Relaxed structures: amorphous SiO2/HfO2 with an oxide layer of 75% Mo and 25% Y

Each slab has the added oxide between SiO2 below and HfO2 above. Learned potentials melted, quenched and relaxed it. DFT then relaxed only its middle, for up to 12 steps.

A slab (Hf24Mo6O117Si24Y2), relaxed in r2SCAN:
173
Lattice="10.5 0 0 0 10.5 0 0 0 30" pbc="T T F"
O 0.204 5.249 5.04
O 2.096 7.242 5.174
O 9.776 2.42 5.295
O 7.091 1.838 5.441
O 10 7.893 5.396
O 7.37 8.236 5.379
O 4.869 7.239 5.509
O 8.949 10.359 5.504
Si 0.604 6.722 5.661
Si 8.625 1.405 5.927
Si 10.411 3.842 5.877
O 4.255 3.054 6.045
Si 3.409 7.758 6.018
Si 8.78 8.806 5.977
O 3.461 9.398 6.043
Si 6.324 7.329 6.231
Si 5.748 2.313 6.328
O 7.015 5.874 6.42
O 1.421 3.504 6.46
O 5.224 0.851 6.849
O 9.135 4.276 6.79
O 2.651 1.291 7.036
Si 2.862 2.906 6.967
Si 3.783 0.12 7.074
O 6.499 3.457 7.2
Si 7.624 4.631 7.244
O 0.657 6.54 7.278
O 3.221 7.095 7.496
O 8.755 1.414 7.57
O 8.639 8.682 7.626
O 6.136 8.044 7.695
Si 1.826 6.92 8.32
O 3.176 3.6 8.425
O 3.758 9.966 8.535
Si 7.291 8.768 8.585
O 7.843 4.937 8.808
O 7.026 10.352 8.833
Si 8.085 1.113 8.998
O 1.685 8.307 9.141
O 1.404 0.389 9.333
O 1.786 5.633 9.328
O 7.215 2.364 9.509
Si 2.475 9.693 9.516
O 0.873 2.987 9.628
Si 2.103 4.067 9.574
O 9.422 1.062 9.928
Si 7.4 3.904 9.991
Si 0.483 1.459 10.116
O 7.582 8.118 10.057
O 5.984 4.247 10.746
O 4.585 1.713 10.763
O 2.906 4.008 10.994
O 8.609 3.983 11.025
O 3.007 9.63 11.027
Mo 4.547 3.244 11.458
O 0.825 1.279 11.67
Si 7.752 8.398 11.66
O 8.513 9.844 11.903
O 6.292 8.591 12.341
O 8.52 7.178 12.415
Si 8.712 3.497 12.561
Si 3.129 9.544 12.624
O 7.989 2.021 12.666
O 10.253 3.33 12.901
O 3.213 7.964 12.993
Si 8.376 0.488 13.071
O 4.54 3.008 13.136
Si 0.858 0.956 13.24
O 4.483 10.274 13.177
O 8.051 4.713 13.436
O 1.829 10.147 13.371
O 5.223 5.947 13.544
Si 5.857 9.491 13.628
O 2.56 5.304 13.672
Si 8.789 6.158 13.675
O 9.845 0.586 13.83
O 10.344 5.869 13.997
O 7.134 10.458 13.996
O 1.612 2.078 14.136
Mo 3.745 6.554 14.069
Hf 0.874 4.153 14.325
O 5.451 8.54 14.856
O 8.288 6.89 15.078
O 5.375 2.01 15.65
Y 3.149 1.948 15.769
O 3.723 7.027 15.81
O 0.053 8.479 15.801
O 10.212 3.433 15.859
O 2.259 4.079 15.926
O 3.665 10.149 16.259
O 5.728 4.572 16.417
Mo 9.518 7.305 16.436
Mo 4.591 8.724 16.645
Y 9.708 1.578 17.037
Mo 5.769 3.012 17.049
O 0.061 5.974 17.056
O 1.514 1.929 17.265
O 7.507 2.341 17.433
Hf 0.934 4.111 17.393
O 6.104 9.185 17.385
O 7.942 5.4 17.677
O 8.66 8.214 17.69
O 4.093 2.666 17.826
O 3.777 8.09 18.131
O 9.95 2.993 18.585
O 8.877 0.425 18.858
O 1.111 0.158 19.11
O 3.654 0.225 19.123
O 6.211 3.844 19.108
O 1.127 7.596 19.054
Hf 2.408 1.85 19.195
O 1.713 3.832 19.244
O 6.44 7.175 19.194
Hf 7.53 9.224 19.227
O 6.438 0.465 19.285
Mo 7.536 5.538 19.318
Hf 2.403 9.063 19.418
Hf 7.74 2.183 19.589
O 8.895 6.535 19.87
O 8.478 4.136 20.203
O 3.935 5.598 20.485
O 9.128 8.996 20.515
Hf 10.233 0.222 20.604
Hf 5.001 0.338 20.65
O 3.888 2.208 20.639
Hf 0.018 3.633 20.577
Hf 0.041 7.347 20.642
Hf 4.942 3.913 20.733
Hf 5.052 7.21 20.703
O 3.868 8.863 20.807
O 1.204 1.948 21.015
O 9.178 1.899 20.972
O 6.406 9.076 21.027
O 0.724 5.493 21.135
O 6.38 2.103 21.165
O 6.4 5.527 21.166
O 1.175 9.088 21.172
O 5.223 0.276 22.784
O 10.474 0.277 22.782
O 5.223 3.776 22.785
O 10.473 3.775 22.78
O 5.223 7.275 22.781
O 10.472 7.281 22.782
O 2.502 0.28 22.977
O 7.752 0.273 22.982
O 2.501 3.779 22.979
O 7.75 3.772 22.979
O 2.501 7.281 22.974
O 7.751 7.277 22.98
Hf 1.387 2.029 23.265
Hf 6.636 2.023 23.268
Hf 1.387 5.531 23.262
Hf 6.637 5.525 23.267
Hf 1.384 9.03 23.263
Hf 6.636 9.026 23.268
Hf 3.97 0.277 24.368
Hf 9.224 0.275 24.37
Hf 3.973 3.778 24.37
Hf 9.224 3.774 24.366
Hf 3.97 7.279 24.365
Hf 9.223 7.278 24.368
O 0.018 2.029 24.738
O 5.267 2.026 24.742
O 0.019 5.53 24.735
O 5.269 5.53 24.741
O 0.015 9.03 24.738
O 5.261 9.026 24.736
O 2.825 2.03 24.794
O 8.077 2.026 24.796
O 2.827 5.53 24.789
O 8.079 5.524 24.791
O 2.82 9.03 24.793
O 8.072 9.026 24.801

A slab (Hf24Mo6O117Si24Y2), relaxed in r2SCAN:
173
Lattice="10.5 0 0 0 10.5 0 0 0 30" pbc="T T F"
O 7.592 0.254 5.035
O 5.003 0.852 5.026
O 8.409 8.034 5.041
O 2.281 0.068 5.312
O 10.147 10.115 5.261
O 7.334 5.437 5.413
O 4.732 4.597 5.476
O 6.743 2.852 5.581
Si 8.635 9.6 5.563
Si 6.46 1.243 5.696
O 2.041 4.934 5.749
Si 3.574 0.929 5.824
O 3.147 2.494 5.779
O 9.927 5.965 5.846
Si 8.407 6.592 5.871
Si 6.264 4.363 6.031
Si 3.355 4.049 6.164
Si 0.918 10.482 6.21
Si 0.693 5.272 6.617
O 0.814 1.424 6.933
O 8.428 9.501 7.172
O 3.861 0.274 7.3
O 6.341 0.931 7.288
O 0.218 3.897 7.282
O 7.872 6.981 7.363
O 0.94 9.397 7.414
O 5.873 8.886 7.479
O 6.105 4.55 7.663
O 3.555 4.084 7.79
O 1.153 6.205 7.845
Si 7.405 8.448 7.868
Si 5.293 10.36 7.941
Si 0.314 2.493 8.023
O 9.287 2.164 8.416
Si 4.897 4.13 8.703
Si 0.433 9.403 8.96
Si 0.783 6.602 9.347
O 10.365 7.928 9.289
O 1.23 2.384 9.375
O 9.73 10.37 9.448
O 7.584 8.508 9.461
O 5.156 10.344 9.515
O 5.358 2.842 9.558
Si 9.023 1.289 9.744
O 4.61 5.324 9.767
O 1.755 9.807 9.795
O 7.455 1.298 10.039
O 2.165 7.023 10.046
O 0.096 5.472 10.299
Si 6.32 2.23 10.72
O 9.762 1.954 11.024
Si 0.863 2.205 10.976
O 6.469 6.675 10.976
Si 7.241 8.097 10.967
Si 5.175 10.273 11.129
Si 4.999 6.039 11.158
Si 2.147 10.006 11.353
Si 2.407 7.259 11.631
O 6.313 9.247 11.615
O 3.717 9.914 11.611
O 1.593 0.972 11.729
O 5.461 1.26 11.67
O 6.954 3.317 11.72
O 1.228 3.557 11.744
O 4.014 7.196 11.693
Si 0.542 5.024 11.812
O 8.528 7.78 11.92
O 1.673 8.633 12.113
O 5.045 4.955 12.347
O 1.749 5.999 12.383
Si 6.285 4.119 12.965
O 9.969 5.154 12.974
O 7.436 5.088 13.545
Mo 8.189 6.788 13.504
O 6.889 7.653 14.116
O 5.592 3.298 14.187
O 2.679 9.974 14.578
O 9.422 6.984 14.675
O 2.759 4.35 14.912
Y 0.677 5.459 14.901
O 1.845 7.255 15.166
Mo 4.415 4.177 15.458
Mo 1.757 8.995 15.632
O 0.056 9.552 15.775
O 4.987 5.792 15.853
O 0.404 3.473 15.953
O 4.735 8.853 16.187
O 6.535 0.654 16.558
O 4.431 3.276 16.913
O 3.582 0.806 16.983
O 10.027 5.598 17.039
Mo 5.052 10.313 17.106
O 8.746 8.29 17.208
O 8.797 2.52 17.352
O 1.997 9.17 17.39
Mo 0.068 2.792 17.524
O 7.307 6.033 17.485
O 0.687 1.177 17.56
Y 5.218 7.103 17.719
Mo 8.893 6.665 17.853
Hf 10.441 9.496 17.931
Hf 7.372 1.455 18.38
O 1.72 3.389 18.466
O 5.607 9.27 18.565
O 3.417 6.979 18.708
O 8.743 10.49 18.658
O 5.345 1.212 18.754
Hf 3.318 1.882 18.826
O 0.137 7.592 18.755
O 10.025 3.471 19.338
O 7.129 3.191 19.495
O 4.054 3.533 19.531
O 3.43 10.431 19.7
O 8.694 6.475 19.753
O 5.729 6.748 19.885
O 0.39 10.152 19.91
O 7.233 0.883 20.398
Hf 1.282 3.701 20.427
Hf 5.494 10.227 20.473
O 2.037 1.853 20.581
O 1.914 5.578 20.561
Hf 3.652 6.847 20.606
Hf 0.342 6.97 20.617
Hf 5.484 3.502 20.826
Hf 8.881 10.27 20.764
Hf 8.622 3.521 20.859
O 7.175 8.937 20.893
O 1.922 8.18 20.968
Hf 2.048 10.21 21.016
Hf 7.216 6.89 21.096
O 4.89 1.599 21.392
O 9.565 1.697 21.389
O 7.141 4.829 21.392
O 10.077 4.938 21.372
O 4.506 8.656 21.399
O 4.49 5.125 21.468
O 9.706 8.444 21.453
O 3.174 3.34 22.999
O 8.422 3.343 23.01
O 3.171 6.844 23.003
O 8.418 6.846 23.016
O 3.169 10.335 22.999
O 8.416 10.338 23.012
O 0.449 3.341 23.204
O 5.702 3.339 23.2
O 0.447 6.841 23.204
O 5.701 6.839 23.197
O 0.445 10.336 23.208
O 5.698 10.336 23.205
Hf 4.589 1.587 23.482
Hf 9.837 1.588 23.494
Hf 4.587 5.088 23.482
Hf 9.835 5.089 23.497
Hf 4.584 8.587 23.485
Hf 9.831 8.589 23.498
Hf 1.927 3.337 24.587
Hf 7.172 3.337 24.594
Hf 1.922 6.837 24.59
Hf 7.166 6.838 24.597
Hf 1.925 10.335 24.589
Hf 7.17 10.336 24.597
O 0.78 1.589 25.016
O 3.22 1.585 24.953
O 6.025 1.589 25.016
O 8.467 1.59 24.965
O 0.779 5.091 25.018
O 3.22 5.084 24.956
O 6.024 5.091 25.014
O 8.466 5.085 24.971
O 0.778 8.585 25.021
O 3.22 8.59 24.963
O 6.023 8.585 25.016
O 8.467 8.593 24.977

A slab (Hf24Mo6O117Si24Y2), relaxed in r2SCAN:
173
Lattice="10.5 0 0 0 10.5 0 0 0 31" pbc="T T F"
O 1.678 7.81 5.443
O 2.26 10.498 5.675
O 1.025 2.388 5.885
O 1.518 5.007 5.94
O 9.948 6.637 5.908
O 4.038 8.484 6.095
O 7.526 5.428 6.214
Si 1.042 6.544 6.224
Si 2.509 8.99 6.201
O 3.497 2.172 6.541
Si 2.102 1.363 6.551
O 5.747 3.474 6.615
O 9.637 4.157 6.634
O 5.216 6.1 6.575
O 5.687 0.768 6.701
Si 0.705 3.779 6.66
Si 9.001 5.64 6.762
Si 6.244 4.941 7.061
Si 4.938 7.596 7.103
Si 4.978 2.168 7.155
O 6.199 8.6 7.375
O 1.365 6.654 7.823
O 2.074 9.091 7.753
Si 6.011 10.142 7.842
O 1.629 1.094 8.099
O 0.963 3.523 8.262
O 8.922 6.267 8.254
O 7.383 0.137 8.51
O 4.189 7.248 8.471
O 9.574 1.588 8.559
O 6.573 4.87 8.668
Si 1.471 7.997 8.749
O 4.911 2.234 8.798
Si 0.591 2.062 8.902
O 4.709 10.22 8.868
O 10.448 8.305 9.176
Si 8.236 1.189 9.378
Si 9.293 7.228 9.504
O 7.491 2.575 9.665
Si 4.642 1.014 9.859
Si 6.803 3.978 10.021
Si 3.889 7.365 10.075
O 2.333 7.874 10.094
O 8.186 8.219 10.194
O 0.795 2.092 10.496
O 3.181 1.061 10.572
O 8.646 0.345 10.721
O 3.901 5.873 10.686
O 9.793 6.236 10.688
O 5.437 3.789 10.853
O 4.801 8.294 10.982
O 5.681 0.846 11.056
O 7.787 4.683 11.098
Si 2.191 2.108 11.298
O 2.833 3.572 11.283
Si 8.643 9.341 11.313
Si 4.137 4.509 11.453
Si 8.897 5.556 11.842
O 10.153 8.99 11.85
Y 5.342 9.726 12.346
O 7.551 9.249 12.547
O 1.39 6.895 12.595
O 8.116 6.747 12.694
Si 0.879 8.415 12.727
O 1.911 1.626 12.821
O 2.12 9.487 12.781
O 9.812 4.865 12.964
O 4.378 4.677 13.055
Si 2.276 0.329 13.69
O 3.91 0.418 14.008
O 5.703 8.211 14.048
Hf 0.645 5.83 14.092
Mo 7.363 7.732 14.074
O 9.303 0.59 14.168
O 1.974 4.374 14.182
O 0.273 8.27 14.263
Si 3.56 4.33 14.399
O 6.214 1.252 14.798
O 4.08 2.893 15.003
O 1.475 0.221 15.066
Si 4.64 1.389 15.13
O 7.143 6.207 15.099
O 8.252 8.774 15.183
Hf 8.113 1.485 15.292
O 8.568 3.438 15.252
Hf 10.257 9.812 15.419
O 3.936 5.518 15.467
O 9.57 6.186 15.543
O 1.456 6.267 16.047
Mo 8.15 4.934 16.148
O 3.508 8.258 16.252
O 4.376 0.806 16.64
O 8.894 0.451 16.784
Mo 3.255 6.683 16.767
O 6.626 4.489 16.913
O 10.262 8.741 17.199
O 6.468 9.693 17.234
O 0.722 2.256 17.267
Hf 10.43 6.739 17.391
O 9.194 4.928 17.588
O 3.037 3.816 17.783
O 4.552 6.341 17.933
O 8.176 7.405 18.045
Mo 5.515 0.429 18.12
Hf 8.396 9.412 18.109
O 6.009 2.118 18.242
O 1.93 6.841 18.29
Mo 1.755 2.817 18.482
Y 5.201 4.324 18.566
O 2.609 1.486 19.297
O 7.152 0.06 19.407
O 4.462 10.384 19.441
O 10.204 6.376 19.516
O 7.007 5.086 19.745
O 0.839 3.828 19.772
O 3.486 5.252 20.047
Hf 8.206 6.775 19.971
O 9.227 8.985 19.978
Hf 1.538 6.445 20.221
O 0.205 1.168 20.506
O 4.685 2.946 20.662
O 6.913 7.947 20.881
O 1.322 8.178 20.946
Hf 3.63 1.026 21.082
Hf 0.172 9.804 21.299
Hf 7.147 9.822 21.292
Hf 0.252 2.804 21.468
O 8.8 2.908 21.47
Hf 7.373 4.202 21.507
Mo 3.675 4.282 21.541
O 2.48 2.782 21.717
O 8.617 5.66 21.812
O 2.052 0.167 21.921
O 5.428 0.349 21.87
O 2.021 5.326 21.947
O 8.876 0.021 22.021
O 5.335 5.043 21.976
O 0.167 4.178 23.578
O 3.664 4.177 23.575
O 7.167 4.177 23.576
O 0.166 9.432 23.562
O 3.666 9.427 23.564
O 7.163 9.429 23.564
O 0.165 1.458 23.76
O 3.665 1.453 23.759
O 7.165 1.454 23.762
O 0.166 6.704 23.758
O 3.666 6.701 23.77
O 7.167 6.701 23.768
Hf 1.915 0.339 24.046
Hf 5.414 0.337 24.044
Hf 8.916 0.34 24.045
Hf 1.915 5.586 24.059
Hf 5.416 5.587 24.06
Hf 8.916 5.586 24.06
Hf 0.166 8.174 25.145
Hf 0.166 2.92 25.158
Hf 3.666 2.919 25.154
Hf 7.166 2.919 25.156
Hf 3.666 8.175 25.151
Hf 7.167 8.176 25.151
O 1.917 4.213 25.531
O 5.414 4.212 25.529
O 8.915 4.212 25.532
O 1.914 9.465 25.517
O 5.414 9.466 25.518
O 8.912 9.465 25.514
O 1.915 1.77 25.577
O 5.414 1.77 25.575
O 8.915 1.77 25.579
O 1.911 7.025 25.58
O 5.416 7.026 25.583
O 8.919 7.026 25.58

A slab (Hf24Mo6O117Si24Y2), relaxed in r2SCAN:
173
Lattice="10.5 0 0 0 10.5 0 0 0 31" pbc="T T F"
O 0.426 2.668 5.443
O 5.72 2.302 5.508
O 3.056 2.138 5.565
O 8.345 2.953 5.596
O 6.562 4.777 6.074
Si 6.883 3.196 6.203
Si 9.728 3.36 6.304
Si 4.426 1.811 6.356
Si 1.737 2.535 6.399
O 10.031 4.957 6.429
O 4.343 6.039 6.398
O 3.531 8.483 6.476
O 1.696 6.511 6.577
O 4.562 0.267 6.733
Si 3.181 6.99 6.978
Si 5.746 5.693 7.123
O 1.871 3.975 7.167
Si 0.891 5.282 7.269
O 1.403 1.349 7.475
O 6.633 6.939 7.611
Si 4.098 9.515 7.599
O 4.299 2.592 7.779
O 6.863 2.815 7.798
O 9.836 2.84 7.858
O 9.449 0.381 8.333
Si 0.095 1.511 8.431
O 5.412 4.876 8.484
O 5.341 8.984 8.488
Si 5.512 3.273 8.598
O 3.284 7.019 8.613
O 7.892 8.933 8.66
O 0.522 5.616 8.807
Si 6.588 8.017 8.815
O 2.936 9.624 8.751
Si 8.472 10.268 9.459
Si 2.688 8.235 9.595
O 7.329 0.843 9.861
O 0.819 1.783 9.868
O 5.371 2.505 10.007
O 1.133 7.852 9.96
O 6.297 7.143 10.112
Si 0.67 6.297 10.257
Si 6.061 1.25 10.787
O 9.323 10.146 10.852
O 1.932 5.658 11.029
O 9.717 5.958 10.974
O 3.514 8.389 10.969
O 5.393 10.293 11.068
Si 1.599 1.851 11.29
O 4.545 5.352 11.402
O 2.474 3.239 11.474
Si 5.796 6.441 11.48
O 2.642 0.674 11.717
O 8.559 3.599 11.801
Si 3.026 4.765 11.779
Si 4.663 9.077 11.892
Si 8.694 5.223 11.987
O 7.154 5.727 12.01
O 6.333 2.048 12.184
Si 9.674 0.328 12.306
O 0.362 1.454 12.295
O 5.496 7.758 12.39
Si 7.734 2.561 12.777
O 0.717 7.282 12.802
O 8.497 1.181 12.992
O 4.163 9.766 13.247
Si 2.884 0.26 13.304
O 9.793 9.572 13.3
O 2.982 4.968 13.407
O 9.236 5.412 13.544
O 1.745 9.876 14.02
Mo 0.523 8.389 14.072
O 3.126 1.573 14.196
O 7.57 3.347 14.212
O 2.228 7.391 14.983
Mo 8.348 4.801 15.056
Mo 2.54 5.678 15.066
O 10.07 7.643 15.277
O 7.095 5.798 15.519
O 1.142 4.853 15.672
Hf 3.287 1.548 16.173
O 3.759 5.461 16.291
O 9.259 4.318 16.474
O 7.327 1.649 16.56
O 4.769 2.566 16.603
O 1.182 9.681 16.701
O 3.95 10.197 16.694
O 1.97 2.58 17.16
O 8.687 9.625 17.184
O 10.012 1.853 17.337
Mo 8.562 0.889 17.486
Hf 0.568 3.775 17.655
O 5.972 8.671 17.688
O 3.14 7.896 18
O 8.305 6.498 18.211
Mo 1.451 8.963 18.21
Mo 4.519 9.344 18.18
O 5.695 5.999 18.3
O 0.348 7.481 18.313
Y 5.857 2.542 18.443
O 1.719 5.246 18.424
Hf 3.725 5.675 18.488
Hf 8.904 8.288 18.795
Si 7.122 5.688 18.942
O 4.944 0.529 19.017
O 7.847 1.093 19.113
O 7.368 4.069 19.103
O 2.447 10.205 19.129
O 4.22 3.883 19.236
O 10.42 9.694 19.264
O 0.047 3.692 19.61
O 7.386 9.091 20.049
O 4.326 8.859 20.072
Y 0.5 5.962 20.401
O 7.263 6.03 20.548
O 3.575 6.059 20.47
O 9.445 7.627 20.714
Hf 3.842 0.424 20.836
O 6.184 2.281 20.759
O 1.595 7.778 20.915
O 3.13 2.177 21.046
Hf 7.377 0.636 21.079
O 0.547 1.016 21.06
Hf 3.76 4.028 21.24
Hf 7.378 3.915 21.282
Hf 0.38 9.51 21.259
Hf 0.087 2.836 21.431
O 8.645 2.219 21.494
Hf 3.637 7.792 21.553
Hf 7.4 7.809 21.578
O 1.841 4.58 21.811
O 9.248 4.713 21.86
O 2.416 9.896 21.897
O 8.939 9.973 21.932
O 5.593 10.428 21.877
O 5.569 4.585 21.96
O 5.547 7.457 21.971
O 0.327 3.474 23.526
O 3.829 3.474 23.523
O 7.337 3.472 23.526
O 0.326 8.725 23.515
O 3.828 8.726 23.516
O 7.332 8.721 23.518
O 7.33 0.749 23.707
O 0.326 0.752 23.709
O 3.831 0.752 23.712
O 0.325 5.999 23.718
O 3.826 5.998 23.719
O 7.329 5.998 23.718
Hf 2.074 4.885 24.008
Hf 5.577 4.886 24.01
Hf 9.077 4.881 24.013
Hf 2.076 10.138 23.996
Hf 5.579 10.135 23.999
Hf 9.078 10.132 23.995
Hf 0.327 2.217 25.105
Hf 3.829 2.221 25.105
Hf 7.33 2.214 25.105
Hf 0.325 7.473 25.102
Hf 3.825 7.474 25.102
Hf 7.328 7.471 25.104
O 2.077 1.07 25.524
O 5.582 1.07 25.528
O 9.076 1.065 25.526
O 2.079 3.511 25.48
O 5.577 3.512 25.479
O 9.078 3.509 25.488
O 2.074 6.324 25.532
O 5.577 6.326 25.532
O 9.075 6.322 25.535
O 2.074 8.765 25.468
O 5.573 8.766 25.474
O 9.077 8.764 25.474

A slab (Hf24Mo6O117Si24Y2), relaxed in r2SCAN:
173
Lattice="10.5 0 0 0 10.5 0 0 0 31" pbc="T T F"
O 8.34 2.939 5.428
O 9.342 5.638 5.667
O 2.795 9.296 5.858
O 4.373 0.968 6.016
O 0.444 3.66 6.026
O 0.24 7.899 5.991
Si 9.357 4.074 6.114
O 2.63 5.498 6.132
O 7.881 7.636 6.388
O 5.598 9.187 6.438
Si 9.432 7.019 6.535
O 2.979 3.093 6.632
O 5.832 3.13 6.556
Si 4.148 9.952 6.563
O 5.072 6.774 6.725
Si 1.552 8.604 6.731
Si 7.42 2.819 6.836
Si 1.805 4.212 6.757
Si 4.413 2.364 6.864
Si 6.339 7.835 7.002
Si 3.541 6.37 7.18
O 8.438 3.956 7.512
O 2.469 7.542 7.595
O 0.802 9.751 7.594
O 7.462 1.465 7.769
O 9.897 6.681 8.075
O 1.189 4.68 8.214
O 3.784 10.035 8.156
O 4.423 2.023 8.452
O 3.766 5.393 8.455
O 6.7 7.83 8.58
Si 0.62 0.262 8.833
O 9.77 1.144 8.82
O 1.883 1.278 8.834
Si 3.447 0.871 9.017
Si 0.252 5.694 9.075
Si 8.202 1.289 9.224
Si 4.531 5.334 9.893
O 6.083 5.875 10.007
O 9.543 5.135 10.074
Si 6.557 7.449 10.102
O 0.676 9.826 10.126
O 7.822 10.474 10.145
O 7.816 2.523 10.16
O 1.203 6.433 10.211
O 3.725 0.563 10.546
O 4.396 3.835 10.51
O 7.974 7.936 10.768
O 5.405 8.405 10.759
O 3.793 6.323 10.925
Si 8.071 9.451 11.419
Si 9.146 5.215 11.672
Si 0.632 9.715 11.723
Si 7.766 2.691 11.762
Si 1.188 6.689 11.841
Si 3.322 0.642 12.101
Si 4.695 3.408 12.059
O 9.016 3.639 12.132
O 1.159 8.271 12.141
O 9.537 9.749 12.101
O 6.257 3.059 12.164
O 1.718 0.315 12.322
Si 5.34 8.842 12.329
O 10.418 5.892 12.423
O 7.883 5.82 12.471
Si 3.92 6.219 12.54
O 3.756 2.159 12.55
O 6.865 9.417 12.557
O 8.086 1.381 12.694
O 4.263 9.984 12.749
O 2.352 6.238 12.904
O 4.464 4.745 12.963
O 4.846 7.455 13.091
Mo 8.235 1.732 14.535
Y 8.011 5.543 14.63
O 7.502 3.324 14.723
O 9.937 1.851 15.052
O 5.787 5.652 15.244
O 7.426 0.485 15.32
O 8.857 7.566 15.253
O 10.217 5.001 15.4
O 0.126 9.882 15.885
O 2.627 0.699 16.101
O 1.048 7.132 16.097
Mo 10.165 8.209 16.248
O 3.008 5.445 16.364
O 1.388 3.254 16.548
Mo 1.069 4.995 16.504
Hf 0.634 1.29 16.666
Mo 4.803 5.695 16.676
O 7.872 5.037 17.042
O 7.483 2.369 17.279
O 5.189 7.165 17.434
O 3.745 9.094 17.647
Mo 3.317 0.273 17.703
O 5.379 4.447 17.88
O 9.714 8.197 17.943
O 4.705 1.325 18.017
O 9.859 1.455 18.081
O 0.431 5.249 18.096
Mo 7.37 3.784 18.151
O 1.691 0.789 18.455
O 8.645 3.71 19.511
O 6.277 3.088 19.745
Y 4.998 8.255 19.654
O 3.634 6.285 19.774
O 6.215 6.33 19.794
O 6.18 10.192 19.797
O 3.635 10.321 19.826
O 8.878 6.486 19.925
O 8.905 10.058 19.889
Hf 10.411 1.06 19.998
O 0.652 3.085 20.024
O 3.694 3.082 19.994
Hf 9.922 8.265 20.034
Hf 5.043 1.351 20.17
Hf 4.97 4.769 20.243
Hf 10.334 4.962 20.256
O 0.88 6.868 20.336
O 0.893 9.625 20.375
Hf 7.506 10.073 21.335
Hf 2.259 3.044 21.396
Hf 7.68 3.082 21.419
Hf 2.522 6.465 21.408
Hf 7.492 6.539 21.389
Hf 2.506 10.166 21.447
O 6.46 8.293 21.467
O 1.294 1.28 21.586
O 6.498 1.401 21.649
O 9.069 1.482 21.641
O 6.451 4.729 21.714
O 1.284 4.825 21.683
O 3.463 8.303 21.75
O 3.817 1.296 21.895
O 9.054 4.737 21.867
O 3.788 4.84 21.915
O 9.009 8.297 21.855
O 2.608 3.068 23.53
O 7.86 3.067 23.52
O 2.61 6.567 23.532
O 7.861 6.567 23.52
O 2.608 10.069 23.531
O 7.859 10.069 23.521
O 5.134 3.063 23.726
O 10.387 3.064 23.721
O 5.135 6.562 23.724
O 10.388 6.565 23.719
O 5.134 10.063 23.726
O 10.386 10.063 23.722
Hf 4.021 1.314 24.018
Hf 9.273 1.314 24.006
Hf 4.021 4.813 24.017
Hf 9.273 4.814 24.005
Hf 4.022 8.313 24.016
Hf 9.274 8.313 24.005
Hf 1.356 3.063 25.113
Hf 6.61 3.062 25.108
Hf 1.356 6.563 25.113
Hf 6.61 6.562 25.107
Hf 1.356 10.062 25.114
Hf 6.61 10.062 25.108
O 0.21 1.313 25.534
O 2.651 1.317 25.49
O 5.464 1.312 25.539
O 7.903 1.316 25.478
O 0.209 4.814 25.535
O 2.65 4.813 25.489
O 5.463 4.813 25.538
O 7.903 4.815 25.476
O 0.209 8.312 25.535
O 2.651 8.316 25.487
O 5.463 8.312 25.538
O 7.902 8.315 25.475
